Relaxed surfaces of CaTcO3 (Pnma)

Miller indices refer to the conventional cell with roughly a = 5.5 Å, b = 7.7 Å, c = 5.4 Å. A slab's termination, or an adsorbate's site, needn't be the most stable one. Unless it was free, the lattice is the bulk crystal's, which may come from another functional.

A (010) slab (8 Ca, 24 O and 8 Tc atoms), relaxed in r2SCAN with the first 14 atoms held:
40
Lattice="5.3973 0 0 0 5.5595 0 0 0 28.9032" pbc="T T F"
Tc 2.699 0 11.739
Tc 0 2.78 11.739
O 3.782 1.645 12.107
O 4.314 4.425 12.107
Ca 5.327 0.3 13.67
O 0.499 2.629 13.67
Ca 2.769 3.079 13.67
O 2.199 5.408 13.67
O 3.782 1.645 15.233
O 4.314 4.425 15.233
Tc 2.699 0 15.601
Tc 0 2.78 15.601
O 1.083 1.135 15.969
O 1.616 3.915 15.969
O 3.873 1.519 7.619
O 4.222 4.299 7.619
Tc 5.322 2.728 7.966
Tc 2.773 5.507 7.966
O 1.194 1.213 8.211
O 1.504 3.993 8.211
Ca 2.594 2.52 9.679
Ca 0.105 5.299 9.679
O 3.231 0.169 9.818
O 4.864 2.949 9.818
O 1.08 1.136 11.345
O 1.619 3.916 11.345
O 3.186 0.15 17.529
Ca 2.636 2.473 17.508
O 4.91 2.93 17.529
Ca 0.063 5.253 17.508
O 1.052 1.09 19.149
O 1.646 3.87 19.149
Tc 5.382 2.778 19.5
Tc 2.714 5.558 19.5
O 3.764 1.652 19.849
O 4.331 4.432 19.849
Ca 0.105 0.32 21.205
Ca 2.593 3.1 21.205
O 0.404 2.597 21.426
O 2.294 5.377 21.426

A (100) slab (8 Ca, 24 O and 8 Tc atoms), relaxed in r2SCAN:
40
Lattice="5.3973 0 0 0 7.7231 0 0 0 25.6287" pbc="T T F"
O 3.651 4.009 7.688
O 3.651 7.575 7.688
Ca 2.758 1.931 8.42
O 0.355 5.792 8.426
O 5.041 1.931 8.724
Tc 5.216 3.921 8.684
Tc 5.216 7.664 8.684
Ca 2.626 5.792 8.788
O 1.652 0.322 9.749
O 1.652 3.539 9.749
O 4.446 4.188 10.408
O 4.446 7.397 10.408
Ca 0.15 1.931 11.087
O 2.254 5.792 11.224
Tc 2.703 3.869 11.401
Tc 2.703 7.715 11.401
O 3.227 1.931 11.507
Ca 0.001 5.792 11.803
O 1.113 0.353 12.547
O 1.113 3.508 12.547
O 3.812 4.215 13.081
O 3.812 7.37 13.081
Ca 2.7 1.931 13.826
O 0.528 5.792 14.122
Tc 0.005 0.008 14.227
Tc 0.005 3.854 14.227
O 4.953 1.931 14.405
Ca 2.848 5.792 14.542
O 1.747 0.326 15.221
O 1.747 3.535 15.221
O 4.351 4.184 15.88
O 4.351 7.401 15.88
Ca 5.324 1.931 16.841
Tc 2.517 0.059 16.945
Tc 2.517 3.802 16.945
O 2.343 5.792 16.905
O 3.053 1.931 17.202
Ca 0.059 5.792 17.209
O 0.953 0.148 17.941
O 0.952 3.714 17.941

A (101) slab (12 Ca, 36 O and 12 Tc atoms), relaxed in r2SCAN with the first 20 atoms held:
60
Lattice="7.7231 0 0 0 7.7484 0 0 0 25.4243" pbc="T T F"
O 1.931 1.411 11.383
O 4.229 7.459 11.477
O 7.355 7.459 11.477
O 5.792 5.068 11.593
Tc 0 1.65 11.846
Tc 3.862 1.65 11.846
Tc 0 5.525 11.846
Tc 3.862 5.525 11.846
O 1.931 5.981 12.099
O 0.368 3.59 12.215
O 3.494 3.59 12.215
O 5.792 1.89 12.31
Ca 5.792 7.57 13.523
Ca 5.792 3.794 13.624
O 0.368 1.225 13.769
O 3.494 1.225 13.769
O 4.229 5.836 13.796
O 7.355 5.836 13.796
Ca 1.931 3.266 13.941
Ca 1.931 7.239 14.042
O 4.088 3.668 7.726
O 7.496 3.667 7.726
O 1.931 5.49 7.659
O 5.792 1.477 7.793
Tc 3.878 1.764 8.085
Tc 7.707 1.764 8.085
Tc 0.061 5.556 8.053
Tc 3.801 5.556 8.053
O 1.931 1.925 8.249
O 5.792 5.759 8.311
O 0.168 7.541 8.338
O 3.694 7.541 8.338
Ca 5.792 3.786 9.545
Ca 5.792 7.656 9.624
O 4.219 2.116 9.939
O 7.365 2.116 9.939
O 0.395 5.194 9.906
O 3.466 5.195 9.906
Ca 1.931 7.322 9.906
Ca 1.931 3.432 10.051
O 1.931 5.157 15.343
O 4.253 3.482 15.404
O 7.332 3.482 15.404
O 5.792 1.088 15.466
Tc 0 1.55 15.749
Tc 3.862 1.55 15.749
Tc 3.888 5.414 15.767
Tc 7.696 5.414 15.767
O 1.931 1.983 15.955
O 0.352 7.357 16.127
O 3.51 7.357 16.127
O 5.792 5.687 16.295
Ca 5.792 3.515 17.366
Ca 5.792 7.741 17.414
Ca 1.931 3.405 17.649
Ca 1.931 6.785 17.639
O 4.2 1.802 17.684
O 7.385 1.802 17.684
O 0.37 5.072 17.694
O 3.491 5.072 17.694

A (121) slab (16 Ca, 48 O and 16 Tc atoms), relaxed in r2SCAN:
80
Lattice="7.7484 0 0 -0.2293 10.9376 0 0 0 25.6004" pbc="T T F"
O 5.647 3.092 7.725
O 1.734 5.063 7.737
O 5.871 8.554 7.738
O 1.582 10.605 7.684
O 3.826 6.748 8.218
Ca 3.811 4.232 8.477
O 3.995 0.951 8.649
Ca 7.578 4.151 8.576
Tc 2.001 1.164 8.725
Tc 5.869 1.537 8.749
O 0.116 1.794 8.706
Tc 1.939 6.64 8.729
Tc 5.696 7.001 8.749
Ca 3.938 9.548 8.711
Ca 0.005 9.386 8.795
O -0.06 6.826 8.993
O 2.109 8.511 9.703
O 5.491 5.174 9.808
O 6.054 10.676 9.783
O 2.479 2.94 9.866
O 5.242 7.956 10.332
O 1.759 0.318 10.435
O 2.258 5.806 10.416
O 5.659 2.334 10.48
O 0.07 4.078 10.891
Ca 3.709 1.476 11.342
Ca 7.71 1.517 11.282
Tc 1.999 4.058 11.421
Tc 5.885 4.12 11.423
O -0.062 9.022 11.357
Tc 1.886 9.511 11.402
Tc 5.764 9.58 11.409
O 3.819 10.072 11.421
Ca 0.256 6.712 11.495
Ca 4.023 6.611 11.704
O 3.939 4.102 11.944
O 1.695 2.449 12.545
O 6.13 5.783 12.48
O 2.275 7.924 12.522
O 6.451 0.144 12.621
O 1.527 5.278 12.979
O 6.283 2.973 13.055
O 5.474 8.436 13.078
O 1.618 10.576 13.12
O 4.038 1.321 13.656
Ca 3.725 9.749 13.897
Ca 7.493 9.648 14.106
Tc 2.093 1.302 14.177
Tc 5.978 1.364 14.179
O 3.929 6.287 14.179
Tc 1.984 6.779 14.191
Tc 5.863 6.849 14.199
O 0.062 7.338 14.243
Ca 0.268 3.905 14.319
Ca 4.269 3.946 14.259
O 0.159 1.344 14.71
O 2.318 3.088 15.121
O 6.219 5.104 15.165
O 5.491 10.554 15.184
O 2.507 8.403 15.268
O 5.499 2.482 15.735
O 2.487 0.248 15.792
O 1.695 5.683 15.817
O 5.639 7.849 15.898
O 0.06 9.534 16.607
Ca -0.005 6.974 16.805
O 0.114 3.628 16.894
Tc 2.109 3.886 16.852
Tc 5.976 4.258 16.875
Ca 3.811 6.812 16.889
Tc 2.053 9.359 16.852
Tc 5.809 9.72 16.872
Ca 0.4 1.271 17.025
O 3.983 4.471 16.952
Ca 4.167 1.19 17.123
O 3.923 9.612 17.382
O 6.244 0.359 17.863
O 2.331 2.33 17.875
O 6.167 5.755 17.917
O 1.877 7.806 17.862
